Relaxed structures: Fd-3m LiZn(100) on Fm-3m Cu(111)

3 cells of LiZn(100) on 10 of Cu(111), with [011] along [1-21]; the film is strained by +1.7% and −2.1% in the plane and +0.8% along its normal. The learned potential PET-MAD placed the film on the substrate, for up to three pairs of terminations. DFT then relaxed up to 6 Å on each side of the interface, with the rest of the substrate held and the rest of the film rigid, and the same atoms of each slab alone.

The interface (60 Cu, 24 Li and 24 Zn atoms), relaxed in r2SCAN+rVV10:
108
Lattice="0 4.3716 0 -12.6197 0 0 0 0 36" pbc="T T F"
Cu -11.357 0.724 6.553
Cu -8.833 0.724 6.553
Cu -6.309 0.724 6.553
Cu -3.785 0.724 6.553
Cu -1.261 0.724 6.553
Cu -10.095 2.909 6.553
Cu -7.571 2.909 6.553
Cu -5.047 2.909 6.553
Cu -2.523 2.909 6.553
Cu 0.001 2.909 6.553
Cu -10.096 1.452 8.58
Cu -7.572 1.452 8.58
Cu -5.048 1.452 8.58
Cu -2.524 1.452 8.58
Cu 0 1.452 8.58
Cu -11.358 3.638 8.58
Cu -8.834 3.638 8.58
Cu -6.31 3.638 8.58
Cu -3.786 3.638 8.58
Cu -1.262 3.638 8.58
Cu -12.615 0.002 10.613
Cu -10.091 0.002 10.613
Cu -7.567 0.002 10.613
Cu -5.043 0.002 10.613
Cu -2.519 0.002 10.613
Cu -11.353 2.188 10.613
Cu -8.829 2.188 10.613
Cu -6.305 2.188 10.613
Cu -3.781 2.188 10.613
Cu -1.257 2.188 10.613
Cu -6.305 0.736 12.642
Cu -12.615 2.919 12.646
Cu -7.568 2.916 12.646
Cu -5.042 2.916 12.646
Cu -11.352 0.731 12.654
Cu -8.832 0.729 12.667
Cu -3.779 0.729 12.667
Cu -1.259 0.731 12.654
Cu -10.094 2.911 12.663
Cu -2.517 2.911 12.663
Cu -10.1 1.441 14.722
Cu -2.51 1.442 14.723
Cu -12.616 1.472 14.675
Cu -7.561 1.462 14.689
Cu -5.05 1.462 14.69
Cu -8.826 3.62 14.692
Cu -3.785 3.619 14.692
Cu -11.36 3.653 14.692
Cu -6.306 3.662 14.662
Cu -1.252 3.654 14.691
Cu -7.559 0.022 16.72
Cu -5.052 0.018 16.72
Cu -12.616 0.092 16.75
Cu -11.372 2.22 16.731
Cu -1.238 2.224 16.731
Cu -6.307 2.266 16.709
Cu -8.834 2.112 16.763
Cu -3.777 2.109 16.765
Cu -10.063 4.29 16.756
Cu -2.549 4.291 16.756
Li -6.293 1.038 18.754
Li -10.498 1.171 18.775
Li -2.083 1.166 18.774
Zn -12.602 3.16 18.767
Zn -8.422 3.389 18.776
Zn -4.162 3.397 18.776
Li -12.601 1.027 20.336
Li -8.393 1.181 20.328
Li -4.191 1.186 20.327
Zn -10.507 3.326 20.305
Zn -6.292 3.289 20.286
Zn -2.077 3.325 20.304
Zn -10.497 1.131 21.802
Zn -6.292 1.125 21.798
Zn -2.087 1.131 21.801
Li -12.602 3.251 21.784
Li -8.395 3.348 21.775
Li -4.189 3.35 21.774
Zn -12.602 1.099 23.289
Zn -8.394 1.145 23.287
Zn -4.19 1.146 23.287
Li -10.498 3.316 23.312
Li -6.292 3.312 23.311
Li -2.087 3.316 23.312
Li -10.498 1.128 24.843
Li -6.292 1.128 24.843
Li -2.085 1.128 24.843
Zn -12.602 3.315 24.833
Zn -8.395 3.315 24.833
Zn -4.189 3.315 24.833
Li -12.603 1.128 26.272
Li -8.396 1.128 26.272
Li -4.19 1.128 26.272
Zn -10.498 3.315 26.36
Zn -6.291 3.315 26.36
Zn -2.085 3.315 26.36
Li -12.6 3.313 27.808
Li -8.394 3.313 27.808
Li -4.187 3.313 27.808
Zn -10.503 1.13 27.874
Zn -6.296 1.13 27.874
Zn -2.09 1.13 27.874
Zn -12.608 1.128 29.21
Zn -8.402 1.128 29.21
Zn -4.195 1.128 29.21
Li -10.5 3.312 29.638
Li -6.294 3.312 29.638
Li -2.087 3.312 29.638

The strained slab of Fd-3m LiZn(100) alone (24 Li and 24 Zn atoms), relaxed in r2SCAN+rVV10:
48
Lattice="0 4.3716 0 -12.6197 0 0 0 0 25.6" pbc="T T F"
Li -10.497 1.127 7.112
Li -6.291 1.127 7.112
Li -2.084 1.127 7.112
Zn -12.602 3.313 7.602
Zn -8.395 3.313 7.602
Zn -4.189 3.313 7.602
Zn -10.498 3.313 8.923
Zn -6.292 3.313 8.923
Zn -2.085 3.313 8.923
Li -12.6 1.127 9.03
Li -8.394 1.127 9.03
Li -4.187 1.127 9.03
Zn -10.497 1.127 10.534
Zn -6.29 1.127 10.534
Zn -2.084 1.127 10.534
Li -12.601 3.313 10.559
Li -8.394 3.313 10.559
Li -4.188 3.313 10.559
Zn -12.601 1.128 12.012
Zn -8.394 1.128 12.012
Zn -4.187 1.128 12.012
Li -10.497 3.313 12.02
Li -6.291 3.313 12.02
Li -2.084 3.313 12.02
Zn -12.6 3.313 13.544
Zn -8.394 3.313 13.544
Zn -4.187 3.313 13.544
Li -10.497 1.127 13.555
Li -6.29 1.127 13.555
Li -2.084 1.127 13.555
Li -12.601 1.127 14.983
Li -8.395 1.127 14.983
Li -4.188 1.127 14.983
Zn -10.497 3.313 15.07
Zn -6.29 3.313 15.07
Zn -2.083 3.313 15.07
Li -12.599 3.312 16.519
Li -8.392 3.312 16.519
Li -4.186 3.312 16.519
Zn -10.502 1.128 16.585
Zn -6.295 1.128 16.585
Zn -2.088 1.128 16.585
Zn -12.607 1.126 17.921
Zn -8.401 1.126 17.921
Zn -4.194 1.126 17.921
Li -10.499 3.311 18.349
Li -6.292 3.311 18.349
Li -2.086 3.311 18.349
